Relaxed structures from a DFT study of these cases:
- the reaction C3H9Si* + H2O → C3H10OSi + H* at a full inhibitor layer of hexamethyldisilazane (bound by SiMe3(NHSiMe3) + H* → SiC3H9* + SiC3H11N; 2.5 per nm²) on amorphous HfO2 with 6.7 OH per nm²
- the reaction C3H9OSi* + H2O → C3H10OSi + OH* at a full inhibitor layer of hexamethyldisilazane (bound by SiMe3(NHSiMe3) + H* → SiC3H9* + SiC3H11N; 2.5 per nm²) on amorphous HfO2 with 6.7 OH per nm²
- H2O adsorbed on a full inhibitor layer of hexamethyldisilazane (bound by SiMe3(NHSiMe3) + H* → SiC3H9* + SiC3H11N; 2.5 per nm²) on amorphous HfO2 with 6.7 OH per nm²

They can include metastable forms and reference structures, such as a clean host or a free molecule. Learned potentials proposed many of the starting structures, and made any amorphous part.

A slab (C9H38Hf28O63Si3), relaxed in r2SCAN+rVV10 with the first 49 atoms held:
141
Lattice="11.0452 0 0 -0.3012 10.8186 0 0 0 32.5" pbc="T T F"
H 3.936 6.808 6
O 4.147 7.473 6.655
H 0.503 1.544 7.021
H 2.618 3.776 7.005
O 1.034 0.885 7.479
O 1.971 3.436 7.627
H 6.892 8.544 7.691
O 1.544 9.102 7.869
O 9.528 8.735 8.066
Hf 3.057 7.979 8.209
H 4.377 10.627 8.22
O 2.018 6.307 8.3
O 4.565 9.685 8.312
O 6.901 8.257 8.61
Hf -0.088 9.996 8.559
O 10.165 4.413 8.75
Hf 2.333 1.742 8.914
O 4.261 1.958 8.916
Hf 1.026 4.792 8.981
H 6.879 6.044 8.958
O 9.872 0.572 9.287
O 6.962 5.309 9.578
O 7.571 2.533 9.751
Hf 8.725 8.243 9.782
O 1.72 0.124 9.932
Hf 5.617 9.168 10.042
O 1.548 3.061 10.13
Hf 8.717 4.309 10.109
O 3.958 7.954 10.117
Hf 5.618 2.347 10.356
O 9.403 6.454 10.389
O 10.53 9.066 10.431
O 5.564 0.263 10.567
Hf 8.797 1.012 10.78
O 7.66 9.826 10.836
O 0.983 5.385 10.872
O 5.046 4.194 10.951
O 6.887 7.56 10.973
O 9.74 2.813 11.216
Hf 6.206 5.764 11.69
O 1.466 8.172 11.661
Hf 0.733 10.249 11.7
Hf -0.152 6.857 11.828
Hf 0.517 3.438 11.92
O 7.726 4.499 11.956
O 4.279 2.079 12.061
O 6.846 1.814 12.203
Hf 3.387 7.977 12.179
O 5.192 9.052 12.168
O 9.966 0.184 12.262
O 0.998 1.493 12.35
O 4.173 6.123 12.346
Hf 5.182 0.306 12.645
O 10.282 5.044 12.592
O 2.785 10.194 12.571
Hf 4.038 3.955 12.809
O 9.401 8.105 12.804
Hf 7.376 8.682 12.758
O 2.068 4.013 13.151
O 6.74 6.884 13.475
O 6.718 10.459 13.486
Hf 7.48 3.151 13.582
O 5.803 4.317 13.6
O 0.44 9.911 13.731
O 0.387 6.877 13.915
Hf 10.778 1.069 13.99
O -0.064 3.161 14.197
O 2.994 8.102 14.244
O 8.85 1.749 14.315
O 4.505 0.002 14.558
Hf 10.234 5.157 14.576
O 3.853 2.789 14.831
O 8.288 4.701 14.842
Hf 10.139 8.611 14.754
Hf 2.251 10.079 14.754
O 6.47 1.875 14.91
O 7.916 8.751 14.883
H 5.73 4.905 14.953
O 1.546 1.234 15.077
Hf 1.862 3.344 15.104
Hf 7.888 0.158 15.16
O 3.2 5.223 15.152
Hf 7.46 6.661 15.397
Hf 1.894 6.821 15.375
O 9.604 10.531 15.385
O 9.495 6.84 15.614
O 0.75 5.035 15.817
Hf 4.837 1.458 15.921
O 5.83 5.345 15.873
O 0.982 8.642 15.867
O 3.382 0 16.686
O 6.67 0.26 16.85
Hf 4.163 4.865 16.927
H 10.399 3.001 17.241
O 2.532 3.444 17.165
O 2.911 6.613 17.214
O 6.909 7.377 17.156
H 0.127 1.402 17.271
H 2.74 0.165 17.382
O 5.11 2.962 17.413
H 6.331 6.868 17.736
C -0.047 2.315 17.848
H 5.982 3.075 17.804
H 2.945 7.138 18.016
H 8.357 8.902 17.994
H 9.207 10.467 18.044
Si 6.762 10.734 18.435
Si 1.541 3.09 18.457
C 8.41 9.871 18.496
H 5.23 8.834 18.568
H 10.392 2.042 18.718
H 0.649 5.367 18.718
O 4.876 5.526 18.672
H 7.834 2.261 18.835
C 5.378 9.737 19.164
H 4.445 10.307 19.157
H 2.258 0.83 19.267
C 7.215 1.533 19.372
C 1.167 4.663 19.373
H 8.689 9.692 19.539
C 2.425 1.868 19.568
H 3.502 2.05 19.572
H 6.238 1.979 19.568
H 2.082 5.143 19.725
H 7.042 7.43 19.876
H 7.607 5.784 20.122
H 0.536 4.472 20.245
H 3.701 7.91 20.222
H 5.588 9.446 20.196
H 7.691 1.366 20.343
Si 5.14 5.851 20.255
C 6.872 6.521 20.457
H 2.068 1.952 20.597
C 3.871 7.074 20.902
H 5.721 3.548 21.014
H 2.91 6.594 21.098
H 3.985 3.845 21.165
C 4.973 4.297 21.28
H 7.081 6.744 21.506
H 4.213 7.502 21.849
H 5.105 4.53 22.341

A slab (C9H40Hf28O64Si3), relaxed in r2SCAN+rVV10 with the first 49 atoms held:
144
Lattice="11.0452 0 0 -0.3012 10.8186 0 0 0 32.5" pbc="T T F"
H 3.936 6.808 6
O 4.147 7.473 6.655
H 0.503 1.544 7.021
H 2.618 3.776 7.005
O 1.034 0.885 7.479
O 1.971 3.436 7.627
H 6.892 8.544 7.691
O 1.544 9.102 7.869
O 9.528 8.735 8.066
Hf 3.057 7.979 8.209
H 4.377 10.627 8.22
O 2.018 6.307 8.3
O 4.565 9.685 8.312
O 6.901 8.257 8.61
Hf -0.088 9.996 8.559
O 10.165 4.413 8.75
Hf 2.333 1.742 8.914
O 4.261 1.958 8.916
Hf 1.026 4.792 8.981
H 6.879 6.044 8.958
O 9.872 0.572 9.287
O 6.962 5.309 9.578
O 7.571 2.533 9.751
Hf 8.725 8.243 9.782
O 1.72 0.124 9.932
Hf 5.617 9.168 10.042
O 1.548 3.061 10.13
Hf 8.717 4.309 10.109
O 3.958 7.954 10.117
Hf 5.618 2.347 10.356
O 9.403 6.454 10.389
O 10.53 9.066 10.431
O 5.564 0.263 10.567
Hf 8.797 1.012 10.78
O 7.66 9.826 10.836
O 0.983 5.385 10.872
O 5.046 4.194 10.951
O 6.887 7.56 10.973
O 9.74 2.813 11.216
Hf 6.206 5.764 11.69
O 1.466 8.172 11.661
Hf 0.733 10.249 11.7
Hf -0.152 6.857 11.828
Hf 0.517 3.438 11.92
O 7.726 4.499 11.956
O 4.279 2.079 12.061
O 6.846 1.814 12.203
Hf 3.387 7.977 12.179
O 5.192 9.052 12.168
O 9.981 0.187 12.252
O 1.012 1.499 12.348
O 4.17 6.127 12.351
Hf 5.189 0.304 12.639
O 10.279 5.048 12.594
O 2.786 10.184 12.585
Hf 4.034 3.953 12.799
O 9.406 8.118 12.794
Hf 7.377 8.656 12.767
O 2.067 4.03 13.15
O 6.767 6.858 13.454
O 6.717 10.449 13.491
Hf 7.48 3.171 13.585
O 5.79 4.307 13.601
O 0.444 9.918 13.727
O 0.397 6.888 13.909
Hf 10.785 1.078 13.981
O -0.058 3.164 14.2
O 8.856 1.76 14.277
O 3.06 8.09 14.282
O 4.514 0.001 14.56
Hf 10.204 5.172 14.578
Hf 10.13 8.617 14.742
O 3.847 2.787 14.813
O 8.268 4.708 14.842
Hf 2.237 10.104 14.76
O 7.945 8.77 14.902
O 6.504 1.886 14.973
H 5.714 4.876 14.979
Hf 7.907 0.17 15.141
O 1.561 1.233 15.075
Hf 1.856 3.363 15.101
H 4.69 7.972 15.104
O 3.187 5.228 15.177
Hf 1.87 6.816 15.393
O 9.62 10.554 15.381
Hf 7.408 6.686 15.482
O 9.481 6.856 15.57
O 5.438 7.989 15.744
O 0.73 5.046 15.817
Hf 4.826 1.478 15.909
O 5.814 5.292 15.905
O 0.998 8.657 15.856
H 5.517 8.908 16.037
O 3.102 10.813 16.692
O 6.632 0.08 16.799
Hf 4.146 4.872 16.965
H 0.054 1.431 17.205
H 10.361 3.051 17.211
O 2.518 3.434 17.163
O 2.858 6.598 17.247
H 2.778 0.153 17.405
O 5.085 2.949 17.434
O 7.389 6.875 17.447
C 10.947 2.337 17.798
H 5.973 3.089 17.78
H 6.63 6.611 17.977
H 2.903 7.133 18.042
H 8.408 8.792 18.024
H 9.18 10.399 17.99
Si 1.505 3.057 18.434
Si 6.727 10.572 18.391
C 8.412 9.788 18.473
H 5.348 8.53 18.559
H 10.338 2.059 18.666
O 4.834 5.514 18.722
H 0.623 5.325 18.767
H 7.708 2.111 18.861
H 4.416 9.972 18.987
C 5.391 9.486 19.088
H 2.071 0.747 19.208
C 7.077 1.361 19.35
C 1.156 4.607 19.396
C 2.345 1.765 19.503
H 6.079 1.781 19.491
H 3.433 1.857 19.46
H 8.702 9.672 19.522
H 2.077 5.081 19.739
H 5.56 9.281 20.148
H 7.539 5.624 20.24
H 7.021 7.297 20.171
H 7.499 1.188 20.344
H 0.541 4.397 20.275
Si 5.068 5.734 20.33
H 3.684 7.825 20.371
H 2.045 1.87 20.548
C 6.81 6.334 20.637
H 5.57 3.374 20.946
C 3.823 6.958 21.019
H 3.838 3.702 21.073
C 4.832 4.121 21.245
H 2.846 6.499 21.184
H 6.989 6.431 21.712
H 4.166 7.336 21.987
H 4.94 4.278 22.322

A slab (C9H40Hf28O64Si3), relaxed in r2SCAN+rVV10 with the first 49 atoms held:
144
Lattice="11.0452 0 0 -0.3012 10.8186 0 0 0 32.5" pbc="T T F"
H 3.936 6.808 6
O 4.147 7.473 6.655
H 0.503 1.544 7.021
H 2.618 3.776 7.005
O 1.034 0.885 7.479
O 1.971 3.436 7.627
H 6.892 8.544 7.691
O 1.544 9.102 7.869
O 9.528 8.735 8.066
Hf 3.057 7.979 8.209
H 4.377 10.627 8.22
O 2.018 6.307 8.3
O 4.565 9.685 8.312
O 6.901 8.257 8.61
Hf -0.088 9.996 8.559
O 10.165 4.413 8.75
Hf 2.333 1.742 8.914
O 4.261 1.958 8.916
Hf 1.026 4.792 8.981
H 6.879 6.044 8.958
O 9.872 0.572 9.287
O 6.962 5.309 9.578
O 7.571 2.533 9.751
Hf 8.725 8.243 9.782
O 1.72 0.124 9.932
Hf 5.617 9.168 10.042
O 1.548 3.061 10.13
Hf 8.717 4.309 10.109
O 3.958 7.954 10.117
Hf 5.618 2.347 10.356
O 9.403 6.454 10.389
O 10.53 9.066 10.431
O 5.564 0.263 10.567
Hf 8.797 1.012 10.78
O 7.66 9.826 10.836
O 0.983 5.385 10.872
O 5.046 4.194 10.951
O 6.887 7.56 10.973
O 9.74 2.813 11.216
Hf 6.206 5.764 11.69
O 1.466 8.172 11.661
Hf 0.733 10.249 11.7
Hf -0.152 6.857 11.828
Hf 0.517 3.438 11.92
O 7.726 4.499 11.956
O 4.279 2.079 12.061
O 6.846 1.814 12.203
Hf 3.387 7.977 12.179
O 5.192 9.052 12.168
O 9.978 0.188 12.256
O 1.009 1.499 12.35
O 4.173 6.128 12.355
Hf 5.186 0.304 12.641
O 10.278 5.047 12.593
O 2.784 10.183 12.583
Hf 4.036 3.952 12.805
O 9.407 8.115 12.791
Hf 7.379 8.661 12.764
O 2.066 4.033 13.15
O 6.775 6.86 13.45
O 6.718 10.452 13.486
Hf 7.474 3.169 13.584
O 5.789 4.308 13.615
O 0.44 9.916 13.727
O 0.392 6.886 13.911
Hf 10.783 1.078 13.985
O -0.058 3.167 14.203
O 8.855 1.763 14.285
O 3.06 8.086 14.281
Hf 10.203 5.171 14.576
O 4.212 10.802 14.56
Hf 10.127 8.614 14.737
O 3.839 2.771 14.804
O 8.263 4.715 14.846
Hf 2.233 10.099 14.761
O 7.947 8.771 14.889
O 6.496 1.876 14.96
H 5.709 4.861 15.032
Hf 7.904 0.168 15.14
O 1.556 1.23 15.077
Hf 1.857 3.363 15.103
H 4.693 7.962 15.107
O 3.183 5.214 15.191
Hf 1.878 6.809 15.392
O 9.618 10.551 15.383
Hf 7.391 6.676 15.473
O 9.471 6.851 15.58
O 5.451 7.975 15.735
O 0.724 5.052 15.822
Hf 4.822 1.468 15.904
O 5.818 5.286 15.949
O 0.994 8.651 15.855
H 5.523 8.885 16.055
O 3.089 10.812 16.693
O 6.618 0.08 16.795
Hf 4.134 4.863 17.005
H 10.374 3.009 17.151
O 2.501 3.44 17.167
O 2.899 6.636 17.228
H 0.069 1.399 17.265
H 2.749 0.176 17.386
O 5.082 2.926 17.418
O 7.371 6.989 17.445
C 10.942 2.337 17.801
H 5.948 3.055 17.818
H 8.577 9.07 17.758
H 8.189 6.949 17.943
H 2.92 7.152 18.037
H 9.158 10.67 18.245
Si 1.476 3.108 18.44
Si 6.674 10.524 18.384
H 5.55 8.332 18.493
C 8.426 9.889 18.463
H 10.305 2.114 18.664
H 0.547 5.371 18.659
H 4.411 9.67 18.786
O 4.585 5.315 18.868
H 7.525 2.054 19.029
C 5.42 9.298 18.987
H 2.209 0.853 19.241
C 1.067 4.687 19.333
C 6.888 1.256 19.428
H 5.869 1.636 19.522
H 8.637 9.505 19.465
C 2.325 1.888 19.576
H 3.392 2.105 19.65
H 1.967 5.187 19.693
H 6.926 7.052 19.989
H 5.519 9.145 20.065
H 0.421 4.492 20.194
H 7.388 5.372 20.232
H 7.25 1.038 20.437
Si 4.942 5.629 20.43
H 3.654 7.777 20.414
H 1.903 1.936 20.583
C 6.723 6.164 20.589
H 5.33 3.268 21.135
C 3.785 6.944 21.106
H 2.798 6.529 21.327
H 3.658 3.751 21.442
C 4.695 4.092 21.468
H 6.979 6.373 21.631
H 4.175 7.359 22.04
H 4.947 4.298 22.512

A slab (C9H38Hf28O63Si3), relaxed in r2SCAN+rVV10 with the first 49 atoms held:
141
Lattice="11.0452 0 0 -0.3012 10.8186 0 0 0 32.5" pbc="T T F"
H 3.936 6.808 6
O 4.147 7.473 6.655
H 0.503 1.544 7.021
H 2.618 3.776 7.005
O 1.034 0.885 7.479
O 1.971 3.436 7.627
H 6.892 8.544 7.691
O 1.544 9.102 7.869
O 9.528 8.735 8.066
Hf 3.057 7.979 8.209
H 4.377 10.627 8.22
O 2.018 6.307 8.3
O 4.565 9.685 8.312
O 6.901 8.257 8.61
Hf -0.088 9.996 8.559
O 10.165 4.413 8.75
Hf 2.333 1.742 8.914
O 4.261 1.958 8.916
Hf 1.026 4.792 8.981
H 6.879 6.044 8.958
O 9.872 0.572 9.287
O 6.962 5.309 9.578
O 7.571 2.533 9.751
Hf 8.725 8.243 9.782
O 1.72 0.124 9.932
Hf 5.617 9.168 10.042
O 1.548 3.061 10.13
Hf 8.717 4.309 10.109
O 3.958 7.954 10.117
Hf 5.618 2.347 10.356
O 9.403 6.454 10.389
O 10.53 9.066 10.431
O 5.564 0.263 10.567
Hf 8.797 1.012 10.78
O 7.66 9.826 10.836
O 0.983 5.385 10.872
O 5.046 4.194 10.951
O 6.887 7.56 10.973
O 9.74 2.813 11.216
Hf 6.206 5.764 11.69
O 1.466 8.172 11.661
Hf 0.733 10.249 11.7
Hf -0.152 6.857 11.828
Hf 0.517 3.438 11.92
O 7.726 4.499 11.956
O 4.279 2.079 12.061
O 6.846 1.814 12.203
Hf 3.387 7.977 12.179
O 5.192 9.052 12.168
O 9.968 0.188 12.262
O 4.173 6.125 12.348
O 0.999 1.496 12.354
Hf 5.183 0.306 12.646
O 10.28 5.044 12.592
O 2.783 10.198 12.574
Hf 4.035 3.952 12.81
O 9.4 8.107 12.809
Hf 7.372 8.672 12.763
O 2.064 4.031 13.15
O 6.749 6.875 13.473
O 6.725 10.456 13.481
Hf 7.469 3.158 13.58
O 5.796 4.324 13.611
O 0.438 9.914 13.73
O 0.393 6.873 13.911
Hf 10.777 1.073 13.993
O -0.06 3.164 14.201
O 2.994 8.101 14.242
O 8.848 1.759 14.319
Hf 10.243 5.155 14.576
O 4.211 10.803 14.561
Hf 10.143 8.614 14.749
O 3.838 2.766 14.78
Hf 2.249 10.081 14.751
O 6.464 1.865 14.899
O 8.293 4.703 14.851
O 7.901 8.739 14.905
H 5.666 4.988 14.973
O 1.54 1.232 15.081
Hf 1.867 3.353 15.104
Hf 7.879 0.167 15.154
O 3.188 5.206 15.181
Hf 7.482 6.637 15.409
Hf 1.903 6.82 15.373
O 9.594 10.528 15.382
O 9.512 6.842 15.613
O 0.748 5.039 15.828
Hf 4.818 1.472 15.901
O 5.786 5.434 15.881
O 0.977 8.643 15.862
O 3.362 0.029 16.688
O 6.644 0.244 16.839
Hf 4.158 4.897 16.987
H 10.47 2.882 17.165
O 2.555 3.438 17.161
O 2.96 6.687 17.195
H 2.676 0.255 17.323
O 5.163 2.995 17.345
O 7.093 7.142 17.29
H 0.188 1.298 17.377
H 6.04 3.1 17.726
H 8.637 9.295 17.675
H 7.73 7.613 17.829
C 0.002 2.261 17.858
H 2.961 7.206 18.001
H 5.379 8.482 18.38
Si 6.621 10.607 18.415
Si 1.556 3.115 18.458
C 8.359 9.913 18.533
H 0.541 5.347 18.598
H 9.097 10.717 18.582
H 10.407 2.086 18.73
H 4.319 9.855 18.758
O 4.575 5.316 18.869
C 5.303 9.417 18.942
H 7.561 2.079 19.17
H 2.524 0.95 19.274
C 1.082 4.704 19.297
H 8.476 9.308 19.438
C 6.867 1.303 19.512
H 5.865 1.734 19.563
C 2.48 1.985 19.624
H 1.96 5.248 19.648
H 3.506 2.336 19.751
H 6.828 7.246 19.938
H 5.385 9.192 20.008
H 7.388 5.59 20.117
H 0.435 4.512 20.158
H 3.54 7.795 20.327
Si 4.938 5.712 20.411
H 7.161 1.038 20.531
C 6.695 6.334 20.519
H 2.009 1.966 20.61
C 3.735 7.004 21.053
H 5.431 3.399 21.209
H 2.777 6.553 21.325
C 4.78 4.218 21.526
H 3.755 3.842 21.556
H 6.977 6.535 21.556
H 4.131 7.486 21.952
H 5.062 4.484 22.549

A slab (C6H30Hf28O63Si2), relaxed in r2SCAN+rVV10 with the first 49 atoms held:
129
Lattice="11.0452 0 0 -0.3012 10.8186 0 0 0 32.5" pbc="T T F"
H 3.936 6.808 6
O 4.147 7.473 6.655
H 0.503 1.544 7.021
H 2.618 3.776 7.005
O 1.034 0.885 7.479
O 1.971 3.436 7.627
H 6.892 8.544 7.691
O 1.544 9.102 7.869
O 9.528 8.735 8.066
Hf 3.057 7.979 8.209
H 4.377 10.627 8.22
O 2.018 6.307 8.3
O 4.565 9.685 8.312
O 6.901 8.257 8.61
Hf -0.088 9.996 8.559
O 10.165 4.413 8.75
Hf 2.333 1.742 8.914
O 4.261 1.958 8.916
Hf 1.026 4.792 8.981
H 6.879 6.044 8.958
O 9.872 0.572 9.287
O 6.962 5.309 9.578
O 7.571 2.533 9.751
Hf 8.725 8.243 9.782
O 1.72 0.124 9.932
Hf 5.617 9.168 10.042
O 1.548 3.061 10.13
Hf 8.717 4.309 10.109
O 3.958 7.954 10.117
Hf 5.618 2.347 10.356
O 9.403 6.454 10.389
O 10.53 9.066 10.431
O 5.564 0.263 10.567
Hf 8.797 1.012 10.78
O 7.66 9.826 10.836
O 0.983 5.385 10.872
O 5.046 4.194 10.951
O 6.887 7.56 10.973
O 9.74 2.813 11.216
Hf 6.206 5.764 11.69
O 1.466 8.172 11.661
Hf 0.733 10.249 11.7
Hf -0.152 6.857 11.828
Hf 0.517 3.438 11.92
O 7.726 4.499 11.956
O 4.279 2.079 12.061
O 6.846 1.814 12.203
Hf 3.387 7.977 12.179
O 5.192 9.052 12.168
O 9.964 0.186 12.263
O 4.173 6.125 12.344
O 0.994 1.492 12.351
Hf 5.179 0.305 12.645
O 10.281 5.043 12.587
O 2.785 10.199 12.57
Hf 4.031 3.96 12.807
O 9.4 8.11 12.819
Hf 7.374 8.67 12.765
O 2.063 4 13.147
O 6.765 6.868 13.464
O 6.724 10.452 13.492
Hf 7.475 3.153 13.578
O 5.801 4.318 13.588
O 0.44 9.917 13.73
O 0.401 6.872 13.905
Hf 10.777 1.072 13.992
O -0.064 3.163 14.204
O 3.001 8.113 14.246
O 8.848 1.754 14.317
O 4.505 0.008 14.559
Hf 10.252 5.156 14.57
O 3.857 2.797 14.84
O 8.297 4.714 14.836
Hf 10.152 8.615 14.756
Hf 2.251 10.085 14.751
O 6.48 1.874 14.923
H 5.673 5.04 14.87
O 7.888 8.724 14.929
O 1.542 1.238 15.08
Hf 1.867 3.353 15.112
O 3.197 5.229 15.105
Hf 7.874 0.168 15.162
Hf 7.502 6.627 15.403
Hf 1.908 6.816 15.374
O 9.588 10.525 15.382
O 9.532 6.84 15.616
O 0.755 5.038 15.818
O 5.783 5.473 15.789
Hf 4.835 1.464 15.928
O 0.98 8.649 15.858
O 3.364 0.022 16.692
O 6.602 0.203 16.835
Hf 4.19 4.875 16.909
O 2.522 3.485 17.172
O 2.897 6.593 17.215
H 2.682 0.221 17.341
H 10.479 2.836 17.26
O 5.113 2.965 17.401
O 7.187 6.997 17.36
H 0.269 1.291 17.47
H 8.586 9.25 17.667
H 7.861 7.445 17.874
C 0.043 2.246 17.954
H 5.882 3.085 17.966
H 3.049 7.151 17.981
H 5.214 8.404 17.953
H 5.85 6.171 18.362
Si 6.502 10.451 18.387
Si 1.569 3.182 18.501
O 5.074 5.593 18.497
C 8.268 9.841 18.53
H 0.531 5.418 18.609
H 8.961 10.684 18.6
C 5.216 9.159 18.74
H 10.464 2.043 18.83
H 4.227 9.623 18.782
H 2.917 1.218 19.286
C 1.068 4.78 19.313
H 7.32 1.861 19.369
H 8.404 9.233 19.429
C 6.617 1.051 19.59
H 5.605 1.462 19.598
C 2.571 2.167 19.705
H 1.938 5.332 19.678
H 5.401 8.649 19.689
H 3.459 2.728 20.011
H 0.418 4.584 20.17
H 6.833 0.708 20.605
H 1.994 1.939 20.604

A slab (C6H30Hf28O63Si2), relaxed in r2SCAN+rVV10 with the first 49 atoms held:
129
Lattice="11.0452 0 0 -0.3012 10.8186 0 0 0 32.5" pbc="T T F"
H 3.936 6.808 6
O 4.146 7.474 6.655
H 0.503 1.544 7.021
H 2.618 3.776 7.005
O 1.034 0.885 7.479
O 1.971 3.436 7.627
H 6.892 8.544 7.691
O 1.544 9.102 7.87
O 9.528 8.735 8.066
Hf 3.057 7.979 8.209
H 4.377 10.627 8.22
O 2.018 6.307 8.3
O 4.565 9.685 8.312
O 6.901 8.256 8.61
Hf -0.088 9.996 8.558
O 10.165 4.413 8.75
Hf 2.333 1.742 8.914
O 4.261 1.958 8.916
Hf 1.026 4.792 8.981
H 6.879 6.044 8.958
O 9.872 0.572 9.287
O 6.962 5.309 9.578
O 7.57 2.533 9.751
Hf 8.725 8.243 9.782
O 1.72 0.124 9.932
Hf 5.617 9.168 10.042
O 1.548 3.061 10.13
Hf 8.717 4.309 10.109
O 3.958 7.954 10.117
Hf 5.618 2.347 10.356
O 9.403 6.454 10.39
O 10.53 9.066 10.431
O 5.564 0.263 10.567
Hf 8.797 1.012 10.78
O 7.66 9.826 10.836
O 0.983 5.385 10.872
O 5.046 4.194 10.951
O 6.887 7.56 10.973
O 9.74 2.813 11.216
Hf 6.206 5.764 11.69
O 1.466 8.172 11.661
Hf 0.732 10.249 11.7
Hf -0.152 6.857 11.828
Hf 0.517 3.438 11.92
O 7.726 4.499 11.956
O 4.279 2.08 12.061
O 6.846 1.814 12.203
Hf 3.387 7.977 12.179
O 5.192 9.052 12.168
O 9.965 0.186 12.261
O 4.168 6.122 12.344
O 0.995 1.493 12.352
Hf 5.183 0.305 12.645
O 10.281 5.042 12.586
O 2.785 10.198 12.57
Hf 4.033 3.958 12.802
O 9.399 8.108 12.814
Hf 7.372 8.67 12.766
O 2.066 4.002 13.153
O 6.746 6.874 13.469
O 6.719 10.452 13.497
Hf 7.481 3.15 13.582
O 5.801 4.31 13.588
O 0.439 9.916 13.732
O 0.4 6.874 13.898
Hf 10.774 1.069 13.991
O -0.067 3.159 14.202
O 3 8.114 14.243
O 8.846 1.746 14.316
O 4.499 0.021 14.558
Hf 10.244 5.155 14.569
O 8.296 4.704 14.837
Hf 10.142 8.617 14.758
Hf 2.25 10.09 14.751
O 6.482 1.874 14.93
O 3.86 2.809 14.861
H 5.713 4.962 14.888
O 7.899 8.734 14.914
O 1.543 1.238 15.083
Hf 1.861 3.347 15.112
O 3.192 5.235 15.126
Hf 7.875 0.158 15.172
Hf 7.496 6.645 15.411
Hf 1.895 6.827 15.36
O 9.593 10.528 15.386
O 9.531 6.839 15.6
O 0.753 5.039 15.814
O 5.811 5.401 15.811
Hf 4.841 1.463 15.935
O 0.983 8.647 15.862
O 3.367 0.018 16.697
O 6.594 0.192 16.838
Hf 4.181 4.874 16.885
O 2.523 3.493 17.168
O 2.94 6.638 17.188
H 2.686 0.213 17.348
H 10.479 2.842 17.289
O 7.122 7.146 17.28
O 5.113 2.981 17.405
H 0.297 1.309 17.47
H 6.533 6.611 17.829
C 0.059 2.253 17.97
H 5.883 3.07 17.974
H 2.94 7.22 17.95
H 5.176 8.474 18.028
H 8.392 8.91 17.955
H 9.009 10.566 18.205
Si 6.535 10.477 18.403
Si 1.578 3.204 18.505
C 8.273 9.826 18.535
H 0.543 5.444 18.586
O 4.955 5.503 18.615
H 10.49 2.023 18.846
C 5.227 9.214 18.828
H 4.249 9.69 18.935
H 4.797 6.275 19.159
H 2.949 1.263 19.298
H 7.359 1.923 19.307
C 1.076 4.811 19.299
C 6.663 1.117 19.564
H 5.649 1.524 19.583
H 8.502 9.583 19.577
C 2.59 2.207 19.717
H 1.949 5.361 19.662
H 5.477 8.707 19.764
H 3.468 2.78 20.025
H 0.421 4.63 20.155
H 6.904 0.806 20.584
H 2.01 1.972 20.614
